Relaxed structures from a DFT study of an O vacancy near the interface of HfO2/SiO2 on Si(001)

They can include metastable forms and reference structures, such as a clean host or a free molecule. Learned potentials proposed many of the starting structures, and made any amorphous part.

A periodic cell (H8Hf66O259Si244, charge +2), relaxed in HSE06:
577
Lattice="10.8885 10.8885 0 -10.8885 10.8885 0 1.0762 -0.3654 37.9438" pbc="T T T"
O -2.555 8.108 0.218
O 2.858 13.611 0.16
O -7.955 13.71 0.193
O -2.572 18.992 0.199
Si -1.398 9.243 0.266
Si 4.036 14.734 0.289
Si -1.429 20.147 0.256
Si 2.003 7.029 0.361
Si -6.766 9.396 0.436
Si 4.106 9.377 0.439
Si 1.602 12.611 0.423
Si 2.014 17.953 0.371
Si 1.648 1.782 0.49
Si -3.676 6.97 0.504
Si -3.695 17.858 0.488
Si -1.708 3.576 0.632
Si -3.343 12.665 0.567
Si 7.508 12.68 0.584
Si -1.703 14.467 0.63
Si -6.918 14.629 1.016
Si 0.246 19.04 1.542
Si 0.259 8.129 1.563
Si 2.833 10.938 1.626
Si -8.033 10.953 1.645
Si -2.385 10.886 1.714
Si 8.488 10.9 1.716
Si 5.674 13.669 1.665
Si 3.031 16.354 1.711
Si -2.58 5.384 1.817
Si -5.247 8.189 1.754
Si 5.642 8.197 1.758
Si -2.579 16.281 1.806
Si 0.103 2.785 1.89
Si 2.927 5.557 1.933
Si -5.076 13.577 1.865
Si 0.112 13.65 1.86
Si -1.108 6.793 3.012
Si -9.364 9.541 3.004
Si 1.536 9.535 3.009
Si 4.275 12.266 2.983
Si -1.095 17.69 3.001
Si -6.547 6.8 3.128
Si -3.853 9.572 3.05
Si 7.041 9.576 3.06
Si -6.645 12.238 3.081
Si 1.566 15.055 3.068
Si -1.104 1.287 3.201
Si -3.969 4.107 3.167
Si 1.49 4.152 3.196
Si 4.367 6.864 3.215
Si -1.101 12.187 3.195
Si -3.901 15.039 3.258
Si -2.541 2.712 4.442
Si -7.972 8.196 4.385
Si -2.483 8.173 4.383
Si 2.909 8.233 4.44
Si -5.229 10.897 4.438
Si 5.633 10.922 4.393
Si 2.931 13.631 4.377
Si 0.221 16.383 4.444
Si -2.479 19.056 4.379
Si 2.914 2.749 4.455
Si -5.247 5.47 4.542
Si 0.164 5.523 4.519
Si -10.631 10.839 4.507
Si 0.257 10.838 4.5
Si -2.498 13.598 4.488
Si 5.647 5.487 4.594
Si -1.184 4.088 5.811
Si 4.257 4.094 5.848
Si -3.835 6.838 5.81
Si 1.569 6.865 5.816
Si 7.072 6.855 5.837
Si -6.609 9.534 5.783
Si -1.15 9.504 5.804
Si 4.294 9.573 5.796
Si -9.298 12.25 5.828
Si -3.892 12.263 5.811
Si 1.609 12.266 5.789
Si 6.983 12.257 5.787
Si -1.126 14.993 5.804
Si 4.25 14.973 5.805
Si 1.572 17.742 5.782
Si -1.15 20.388 5.805
Si -2.515 10.888 7.133
Si 8.364 10.892 7.119
Si 5.637 13.625 7.143
Si 2.913 16.367 7.137
Si 0.204 2.734 7.157
Si -2.513 5.458 7.188
Si 2.906 5.486 7.164
Si -5.223 8.189 7.152
Si 0.203 8.175 7.189
Si 5.665 8.206 7.159
Si -7.935 10.904 7.183
Si 2.95 10.928 7.18
Si -5.244 13.622 7.166
Si 0.231 13.62 7.15
Si -2.485 16.344 7.183
Si 0.211 19.051 7.171
Si -1.179 1.363 8.489
Si -3.9 4.087 8.512
Si 1.557 4.121 8.506
Si -6.595 6.811 8.498
Si -1.148 6.815 8.548
Si 4.298 6.822 8.507
Si -9.319 9.528 8.511
Si 1.573 9.544 8.513
Si -3.859 9.551 8.511
Si 7.033 9.56 8.515
Si -6.573 12.27 8.539
Si -1.164 12.258 8.486
Si 4.317 12.284 8.536
Si -3.882 14.981 8.513
Si 1.572 15.013 8.5
Si -1.136 17.705 8.549
Si 2.953 2.791 9.846
Si 0.171 10.878 9.842
Si 11.056 10.872 9.836
Si 2.96 13.686 9.85
Si -5.245 5.452 9.874
Si 0.207 5.451 9.896
Si 5.65 5.455 9.871
Si -7.935 8.183 9.866
Si -2.522 8.184 9.889
Si 2.952 8.192 9.868
Si 8.371 8.187 9.884
Si -5.191 10.916 9.878
Si 5.696 10.924 9.877
Si -2.536 13.601 9.863
Si 8.342 13.602 9.862
Si 0.216 16.337 9.892
Si 1.562 1.383 11.075
Si 1.567 12.278 11.077
Si -1.206 4.091 11.198
Si -3.902 6.824 11.224
Si 1.585 6.83 11.222
Si 6.991 6.827 11.222
Si -6.531 9.538 11.2
Si 4.359 9.543 11.201
Si -1.199 14.981 11.197
Si 1.588 17.714 11.224
Si 4.317 4.112 11.275
Si -1.183 9.546 11.271
Si 9.707 9.545 11.272
Si -3.859 12.252 11.291
Si 7.026 12.255 11.296
Si 4.316 15.002 11.285
Si 0.172 2.659 12.428
Si -7.918 10.979 12.4
Si 2.971 10.982 12.402
Si 0.176 13.55 12.431
Si -2.551 5.471 12.573
Si 2.965 5.524 12.605
Si -5.206 8.189 12.635
Si 0.22 8.181 12.581
Si 5.683 8.189 12.633
Si -2.547 16.361 12.568
Si 2.965 16.413 12.612
Si 0.222 19.068 12.579
Si -2.558 10.856 12.701
Si 8.33 10.856 12.7
Si -5.211 13.624 12.657
Si 5.677 13.625 12.665
Si 1.528 4.049 13.698
Si -9.218 9.611 13.739
Si 1.671 9.612 13.739
Si 1.53 14.938 13.704
Si -1.159 6.823 13.928
Si -6.609 12.208 13.925
Si -1.098 12.218 13.921
Si 4.28 12.207 13.93
Si 9.788 12.217 13.921
Si -1.157 17.712 13.925
Si -6.636 6.932 14.047
Si 4.253 6.929 14.043
Si -3.874 15.021 14.012
Si 7.014 15.021 14.022
Si -3.885 9.488 14.153
Si 7.003 9.486 14.152
Si 2.619 2.525 15.056
Si 0.046 5.186 15.06
Si 2.62 13.413 15.059
Si 0.046 16.076 15.061
Si 0.563 0.191 15.155
Si -2.161 2.975 15.176
Si -7.608 8.783 15.213
Si 3.28 8.782 15.212
Si -5.792 10.41 15.231
Si 5.097 10.407 15.232
Si 0.564 11.08 15.158
Si -2.161 13.867 15.169
Si -5.035 5.777 15.308
Si 5.855 5.772 15.303
Si -2.649 7.852 15.462
Si 8.239 7.85 15.458
O 1.563 1.402 15.594
O 1.562 12.291 15.597
O -1.046 4.088 15.658
O -1.049 14.98 15.656
O -3.828 6.773 15.764
O 7.061 6.77 15.758
H 0.835 5.809 16.143
H 0.833 16.701 16.145
O 3.043 3.344 16.391
O 3.048 14.231 16.393
O -2.727 13.097 16.492
O 8.166 13.091 16.5
O 0.32 10.253 16.553
H -5.513 10.84 16.63
H 5.377 10.834 16.633
O 0.318 21.141 16.551
O 5.122 5.398 16.706
O 2.495 8.655 16.677
O 5.115 16.299 16.711
O 2.493 19.544 16.677
O -1.977 8.11 16.945
O -1.978 18.996 16.942
Si 1.291 9.367 17.523
Si 1.288 20.255 17.522
Si 2.578 3.399 17.937
Si 2.581 14.285 17.939
O -4.428 14.428 17.904
O 6.463 14.44 17.891
O -0.854 5.932 17.977
Si -3.033 13.614 17.991
Si 7.852 13.618 17.994
O -0.852 16.818 17.974
O 1.06 3.997 18.064
Si 5.306 4.647 18.112
O 1.061 14.882 18.063
Si 5.304 15.54 18.112
Si -1.096 7.52 18.183
O 0.34 8.258 18.213
Si -1.098 18.405 18.18
O 0.337 19.147 18.212
O -1.677 3.495 18.479
O -8.228 12.803 18.545
O 2.666 12.801 18.546
O -1.676 14.382 18.475
O 3.816 4.221 18.618
Si -0.396 4.511 18.625
O 3.816 15.109 18.62
Si -0.395 15.397 18.623
O -8.919 10.269 18.678
O 1.973 10.269 18.68
O -3.414 12.387 18.942
O 7.456 12.404 18.957
O -4.955 5.575 19.286
O 5.936 5.575 19.282
Si -8.829 11.662 19.496
Si 2.065 11.662 19.498
O -1.868 7.756 19.62
O -1.874 18.638 19.615
O 0.557 1.277 19.871
O 0.563 12.168 19.872
O -4.215 10.078 19.952
O 6.66 10.086 19.961
O -0.184 4.748 20.199
Si -3.349 11.437 20.228
Si 7.527 11.443 20.236
O -0.183 15.635 20.197
O -1.758 11.146 20.437
O 9.12 11.15 20.429
Si -4.521 5.191 20.797
O -7.963 11.498 20.844
O 2.931 11.497 20.846
Si -4.518 16.083 20.794
Si -0.506 1.037 21.033
Si -0.496 11.927 21.038
O -3.08 4.544 21.085
O -3.077 15.436 21.087
Si -1.697 7.992 21.215
Si -1.697 18.879 21.209
Hf -4.893 8.798 21.265
Hf 5.991 8.804 21.277
O -5.62 15.056 21.428
O 5.268 15.052 21.432
O -4.531 6.662 21.501
O 6.357 6.665 21.499
O -0.546 8.956 21.62
O -3.817 12.104 21.614
O 7.07 12.102 21.63
O -0.541 19.842 21.599
O 3.243 5.776 21.668
O 3.244 16.659 21.658
Hf -1.187 4.472 21.804
Hf -1.181 15.36 21.804
O -0.864 2.419 21.881
O -6.734 8.241 21.898
O 4.15 8.245 21.89
O -0.858 13.308 21.884
O -3.051 8.558 22.025
O 7.842 8.558 22.023
O -1.58 6.58 22.065
O 1.553 7.722 22.145
O -1.574 17.47 22.065
O 1.555 18.609 22.13
O 2.834 3.171 22.163
Si 3.88 4.384 22.185
O 2.836 14.053 22.165
Si 3.877 15.268 22.185
O 0.147 0.287 22.317
O 0.165 11.181 22.319
Si 3.011 7.204 22.367
Si 3.01 18.085 22.361
O -5.469 10.26 22.549
O 5.416 10.263 22.566
Hf -7.769 11.939 22.752
Hf 3.125 11.94 22.754
O 0.376 4.823 23.132
Hf 0.697 9.252 23.119
O 0.379 15.702 23.137
Hf 0.693 20.133 23.107
Hf -3.324 6.634 23.312
O -8.302 9.975 23.263
O 2.595 9.978 23.275
Hf -3.322 17.526 23.307
Hf -4.318 11.745 23.492
Hf 6.57 11.745 23.511
O -6.007 12.836 23.54
O 4.878 12.829 23.564
O 1.571 1.837 23.705
O 1.582 12.722 23.719
O 3.837 4.606 23.843
O -4.429 5.01 23.827
O 3.833 15.497 23.842
O -4.429 15.903 23.825
Hf -0.465 1.554 23.92
O -2.044 4.872 23.939
Hf -0.455 12.447 23.929
O -2.045 15.76 23.936
O 3.339 7.22 24.041
O -5.018 7.604 24.05
O 5.874 7.611 24.046
O -2.489 12.879 23.991
O 8.397 12.883 23.997
O 3.334 18.101 24.034
Hf 1.833 3.849 24.144
Hf -6.447 9.19 24.088
Hf 4.44 9.202 24.113
Hf 1.835 14.731 24.162
O 0.563 18.727 24.638
Hf -0.473 6.044 24.709
O 0.563 7.844 24.654
O -0.246 10.63 24.722
O 10.629 10.63 24.726
Hf -0.474 16.932 24.706
O -2.173 7.44 24.774
O -2.175 18.335 24.77
O -4.673 10.157 24.864
O 6.211 10.163 24.885
Hf 5.036 5.929 24.984
O -7.184 11.24 25.041
Hf -3.395 14.503 24.998
Hf 7.493 14.505 25.009
Hf 5.032 16.81 24.986
O 3.705 11.229 25.077
O 0.098 3.082 25.236
O 0.108 13.964 25.25
O 1.365 5.494 25.439
O 1.363 16.384 25.442
O -4.332 12.571 25.504
O 6.563 12.575 25.519
Hf -6.365 13.102 25.659
Hf 4.525 13.086 25.693
O 2.696 3.02 25.868
O 2.704 13.912 25.888
O -5.312 14.905 25.939
O 5.576 14.905 25.94
Hf 2.145 7.329 25.992
O -7.194 8.787 25.992
O 3.701 8.782 26.018
Hf 2.144 18.216 25.984
O -4.197 6.275 26.333
O 6.688 6.279 26.333
O 3.743 6.036 26.499
O -2.267 9.762 26.495
O 8.598 9.779 26.51
O 3.741 16.93 26.503
O -1.104 5.999 26.596
O -1.109 16.895 26.59
Hf -4.038 10.636 26.706
Hf 6.814 10.657 26.741
Hf -2.588 7.575 26.769
Hf 8.292 7.591 26.762
Hf -0.351 10.438 26.77
Hf 10.513 10.437 26.769
O 1.265 20.026 26.843
O 1.443 0.792 26.862
O -2.909 3.761 26.91
O 1.28 9.132 26.868
Hf -7.879 10.488 26.86
Hf 3.023 10.478 26.907
O 1.459 11.674 26.866
O -2.912 14.646 26.897
O -0.959 1.468 27.042
O -0.959 12.352 27.028
Hf 0.921 2.732 27.105
Hf 0.936 13.612 27.141
O -6.234 11.828 27.328
O 4.687 11.805 27.35
O -4.383 8.839 27.547
O 6.496 8.837 27.557
Hf -4.386 4.927 27.895
Hf -4.382 15.815 27.894
O -0.915 7.933 28.015
O 1.913 17.79 28.045
O -0.909 18.837 27.992
O 1.926 6.907 28.054
O -0.499 3.907 28.203
O -3.637 12.018 28.153
O 7.252 12.036 28.175
O -0.512 14.811 28.197
O 2.226 3.796 28.297
Hf -2.024 13.395 28.345
O 2.232 14.684 28.32
Hf 8.859 13.393 28.364
Hf 3.372 5.489 28.469
O -2.859 6.169 28.548
O -5.995 14.579 28.489
O 4.898 14.588 28.486
Hf 3.368 16.369 28.479
O -2.855 17.063 28.54
Hf -0.927 5.863 28.729
Hf -0.921 16.772 28.712
O -5.683 6.414 28.835
O 5.211 6.411 28.841
O -8.116 9.696 28.809
O 2.77 9.718 28.879
O -0.268 10.336 28.859
O 10.606 10.326 28.882
Hf 0.845 19.416 28.945
Hf 0.826 8.517 28.966
Hf -5.327 12.734 29.119
Hf 5.586 12.777 29.196
O 0.946 1.845 29.418
Hf 5.77 8.35 29.385
Hf -5.142 8.354 29.368
O 0.917 12.769 29.377
O -3.584 14.364 29.393
O 7.292 14.353 29.411
O -5.544 10.479 29.62
O 5.397 10.496 29.648
O -7.168 12.388 29.929
O 3.723 12.408 29.907
O 0.169 6.943 30.111
O 0.171 17.875 30.106
Hf 2.363 3 30.163
O -1.631 12.763 30.25
Hf 2.355 13.877 30.201
O 9.265 12.739 30.254
O 2.874 5.14 30.36
O -3.538 8.25 30.371
O 7.389 8.236 30.36
O 2.875 16.026 30.37
Hf -7.354 10.338 30.489
Hf 3.604 10.377 30.524
Hf 0.006 11.377 30.571
Hf 10.871 11.381 30.569
O -1.337 4.621 30.77
O -1.327 15.539 30.779
O -6.511 8.482 30.879
O 4.424 8.495 30.907
O 0.893 9.366 30.88
O 1.037 20.289 30.872
O -5.003 13.289 31.176
O 5.862 13.374 31.252
Hf -2.904 14.131 31.351
Hf 7.925 14.125 31.388
O 1.939 11.731 31.61
O 1.09 3.689 31.667
O -8.819 11.746 31.72
O 1.084 14.59 31.688
Si -3.182 8.435 31.929
Si 7.741 8.419 31.922
O 3.535 3.405 31.985
Si -0.29 4.482 31.976
O 3.532 14.305 32.048
Si -0.281 15.403 31.99
O -3.792 4.922 32.098
Hf 0.264 7.873 32.127
O -3.848 15.771 32.062
Hf 0.309 18.778 32.116
O -1.723 7.879 32.189
O -1.68 18.765 32.168
O 2.402 7.234 32.265
O -3.435 9.977 32.33
O 7.488 9.957 32.326
O -1.012 11.005 32.28
O 9.907 10.98 32.291
O 2.43 18.143 32.282
Hf 2.505 5.227 32.429
Si -5.987 13.624 32.368
Si 4.831 13.491 32.513
Hf 2.539 16.1 32.451
O 0.364 5.814 32.603
O -3.07 12.626 32.642
O 7.85 12.6 32.635
O 0.379 16.733 32.607
O 6.548 7.581 32.738
O 3.218 9.845 32.712
O -4.372 7.6 32.757
O -7.394 9.959 32.77
O 4.748 5.963 32.923
Si 8.433 11.137 32.935
Si -2.478 11.16 32.919
O 4.236 12.022 32.886
Hf -6.766 7.95 32.958
Hf 4.075 7.968 32.956
Si 2.735 11.365 32.999
O 4.762 16.846 32.955
O -1.071 3.583 33.108
Si -4.478 5.943 33.102
Si 6.398 5.939 33.071
Si -8.082 11.368 33.098
O -1.088 14.5 33.105
O -6.568 12.248 33.315
O -5.412 14.254 33.759
O 0.318 8.691 33.937
O 5.431 14.191 33.858
O 0.314 19.619 33.921
O 1.912 11.671 34.318
O 1.987 0.735 34.428
O 2.463 5.19 34.401
O 2.464 16.123 34.414
O -3.674 5.856 34.515
O -3.676 16.717 34.485
O -2.65 10.98 34.551
O 8.275 10.96 34.558
Si -0.91 3.431 34.76
O 3.459 7.596 34.821
Si -6 13.114 34.754
Si -0.895 14.336 34.758
O 3.453 18.538 34.81
O 0.612 2.849 35.128
O 0.613 13.76 35.12
O -1.612 18.348 35.239
O -1.246 4.899 35.322
O -1.591 7.446 35.268
O -2.118 13.418 35.268
O 3.483 13.411 35.346
O 8.788 13.393 35.278
O -1.249 15.8 35.324
O 3.473 2.566 35.423
Si 2.486 6.433 35.433
Si -0.094 8.113 35.373
Si 5.109 13.669 35.383
Si 2.473 17.376 35.429
Si -0.121 19.034 35.352
Si 1.922 1.944 35.521
Si -2.387 6.058 35.496
O 6.199 12.447 35.523
O -4.748 12.457 35.49
Si 1.956 12.829 35.461
Si -2.397 16.955 35.473
Si 7.809 12.125 35.572
Si -3.086 12.157 35.551
O 0.987 6.97 35.743
O 0.965 17.898 35.716
O -0.05 9.193 36.619
O 5.436 14.669 36.629
O -0.088 20.105 36.606
O 2.921 5.857 36.904
O 1.871 12.131 36.92
O 2.894 16.819 36.898
O 1.916 1.292 36.991
O -3.022 6.003 36.988
O -3.047 16.894 36.966
O -2.853 11.745 37.079
O 8.149 11.679 37.077
H -5.055 9.612 37.166
H 5.82 9.567 37.16
H -0.186 14.521 37.231
H -0.136 3.64 37.253
O 4.12 7.848 37.926
O -6.798 7.927 37.913
